Relaxed point defects in Zr3AlN (Cmcm)

Each is one defect in a periodic cell, named by the atoms that it adds and removes. Nearby atoms may have rearranged, and its site needn't be the most stable one. Unless it was free, the lattice is the bulk crystal's, which may come from another functional.

One N vacancy (Al12N11Zr36), relaxed in r2SCAN:
59
Lattice="-10.1088 0 0 5.0544 5.7699 8.9961 0 23.0797 17.9923" pbc="T T T"
N -6.709 0 0
N -3.399 0 0
Al -5.054 2.852 2.246
Al -8.433 2.863 2.259
Al -1.675 2.863 2.259
Zr -6.739 4.31 4.122
Zr -3.37 4.31 4.122
Zr 0 4.306 4.129
Zr -5.054 5.253 6.716
Zr -1.698 5.255 6.747
Zr 1.698 5.255 6.747
Al -5.054 8.654 6.77
Zr 0 7.234 8.609
Zr -3.29 7.258 8.626
Zr 3.29 7.258 8.626
N -6.736 11.54 8.996
N -3.373 11.54 8.996
N 0 11.54 8.996
Zr -5.054 10.064 9.366
Zr -1.693 10.072 9.369
Zr 1.693 10.072 9.369
Zr 0 12.046 11.247
Zr -6.725 12.064 11.248
Zr -3.384 12.064 11.248
Al -8.42 14.39 11.249
Al -1.689 14.39 11.249
Zr -6.745 15.836 13.131
Zr -3.364 15.836 13.131
Zr 0 15.851 13.109
N -3.368 11.543 13.495
N 0 11.547 13.499
N 3.368 11.543 13.495
N -8.423 17.307 13.494
N -5.054 17.303 13.489
N -1.686 17.307 13.494
Zr -5.054 12.999 13.879
Zr -1.691 13.013 13.858
Zr 1.691 13.013 13.858
Al -3.366 14.46 15.74
Al 3.366 14.46 15.74
Zr -5.054 16.803 15.742
Zr -1.671 16.786 15.741
Zr 1.671 16.786 15.741
Zr -6.747 18.778 17.619
Zr -3.362 18.778 17.619
Zr 0 18.786 17.622
Zr -8.345 21.592 18.363
Zr -5.054 21.615 18.379
Zr -1.764 21.592 18.363
Al 0 20.195 20.218
Zr -6.752 23.595 20.242
Zr -3.357 23.595 20.242
Zr 0 23.596 20.272
Zr -5.054 24.543 22.859
Zr -1.685 24.54 22.867
Zr 1.685 24.54 22.867
Al -3.379 25.987 24.729
Al 0 25.997 24.742
Al 3.379 25.987 24.729
